Relaxed structures: Pbam Y4C5(110) on Fd-3m Si(111)

1 cell of Y4C5(110) on 4 of Si(111), with [001] along [10-1]; the film is strained by +4.9% and −2.4% in the plane and −0.3% along its normal. The learned potential PET-MAD placed the film on the substrate, for up to three pairs of terminations. DFT then relaxed up to 6 Å on each side of the interface, with the rest of the substrate held and the rest of the film rigid, and the same atoms of each slab alone.

The interface (20 C, 4 H, 64 Si and 16 Y atoms), relaxed in r2SCAN+rVV10:
104
Lattice="3.8403 0 0 0 13.3032 0 0 0 50.4" pbc="T T F"
H 0.012 0.006 7.148
H 1.932 3.332 7.148
H 0.012 6.657 7.148
H 1.932 9.983 7.148
Si 0.009 0.004 8.642
Si 1.929 3.33 8.642
Si 0.009 6.655 8.642
Si 1.929 9.981 8.642
Si 1.928 1.111 9.398
Si 0.008 4.437 9.398
Si 1.928 7.763 9.398
Si 0.008 11.088 9.398
Si 1.929 1.112 11.747
Si 0.009 4.438 11.747
Si 1.929 7.764 11.747
Si 0.009 11.09 11.747
Si 0.01 2.22 12.526
Si 1.93 5.546 12.526
Si 0.01 8.872 12.526
Si 1.93 12.198 12.526
Si 0 2.217 14.873
Si 1.92 5.543 14.873
Si 0 8.869 14.873
Si 1.92 12.195 14.873
Si 0 0 15.657
Si 1.92 3.326 15.657
Si 0 6.652 15.657
Si 1.92 9.977 15.657
Si 0 0 18.009
Si 1.92 3.326 18.009
Si 0 6.652 18.009
Si 1.92 9.977 18.009
Si 1.92 1.109 18.793
Si 0 4.434 18.793
Si 1.92 7.76 18.793
Si 0 11.086 18.793
Si 1.92 1.109 21.144
Si 0 4.434 21.144
Si 1.92 7.76 21.144
Si 0 11.086 21.144
Si 0 2.217 21.928
Si 1.92 5.543 21.928
Si 0 8.869 21.928
Si 1.92 12.195 21.928
Si 0 2.217 24.28
Si 1.92 5.543 24.28
Si 0 8.869 24.28
Si 1.92 12.195 24.28
Si 0 0 25.064
Si 1.92 3.326 25.064
Si 0 6.652 25.064
Si 1.92 9.977 25.064
Si 1.917 3.321 27.419
Si 3.837 6.663 27.438
Si 1.917 9.987 27.427
Si 3.836 13.294 27.387
Si 1.916 1.092 28.152
Si 3.837 4.433 28.199
Si 1.916 7.773 28.243
Si 3.837 11.106 28.202
Si 1.913 1.035 30.48
Si 3.834 11.172 30.543
Si 3.833 4.507 30.552
Si 1.913 7.781 30.611
Si 3.833 2.192 31.189
Si 3.833 8.999 31.406
Si 1.913 5.558 31.508
Si 1.913 12.208 31.525
C 3.832 1.753 33.065
C 3.832 0.472 33.278
Y 3.832 4.189 33.618
Y 1.911 8.467 33.646
Y 3.831 11.551 34.037
C 3.832 6.434 34.305
Y 1.911 1.377 34.804
C 3.831 7.561 34.928
C 1.911 3.696 35.315
C 1.91 10.267 35.297
C 3.83 13.14 35.846
Y 1.911 6.014 35.981
Y 3.83 9.255 36.524
C 3.83 0.857 36.703
Y 3.831 3.365 36.951
Y 1.91 12.069 37.062
C 3.831 5.67 37.506
C 3.831 6.917 37.955
C 3.831 10.731 38.548
C 3.829 11.996 38.955
Y 1.911 5.633 39.316
Y 3.829 1.008 39.441
C 3.828 3.542 39.663
Y 3.831 8.471 39.911
C 3.832 4.543 40.534
Y 1.908 11.628 40.551
C 1.907 0.695 41.169
C 1.911 7.338 41.167
C 3.837 10.079 41.623
Y 1.911 3.071 41.662
Y 3.833 6.15 42.245
C 3.822 11.241 42.277
Y 3.824 0.284 42.669
Y 1.913 9.128 42.725
C 3.83 3.919 43.248
C 3.835 2.658 43.327

The strained slab of Pbam Y4C5(110) alone (20 C and 16 Y atoms), relaxed in r2SCAN+rVV10:
36
Lattice="3.8403 0 0 0 13.3032 0 0 0 24" pbc="T T F"
C 3.827 0.53 6.936
C 3.828 1.791 6.873
Y 1.907 8.613 7.544
Y 3.827 4.126 7.564
C 3.828 6.464 7.941
Y 3.827 11.619 7.998
Y 1.907 1.373 8.584
C 3.827 7.628 8.575
C 1.907 10.377 9.036
C 1.907 3.701 9.062
Y 1.907 6.106 9.671
C 3.826 13.198 9.694
Y 3.827 9.266 10.306
C 3.827 0.894 10.573
Y 3.827 3.414 10.785
Y 1.906 12.133 10.901
C 3.828 5.726 11.281
C 3.827 7.001 11.625
C 3.827 10.764 12.32
C 3.825 12.028 12.727
Y 1.907 5.665 13.088
Y 3.825 1.04 13.213
C 3.824 3.575 13.435
Y 3.827 8.503 13.684
C 3.829 4.576 14.306
Y 1.904 11.661 14.324
C 1.904 0.727 14.941
C 1.907 7.371 14.94
Y 1.907 3.103 15.434
C 3.833 10.111 15.395
Y 3.829 6.183 16.017
C 3.818 11.274 16.049
Y 3.82 0.317 16.442
Y 1.91 9.16 16.497
C 3.826 3.952 17.02
C 3.831 2.691 17.099
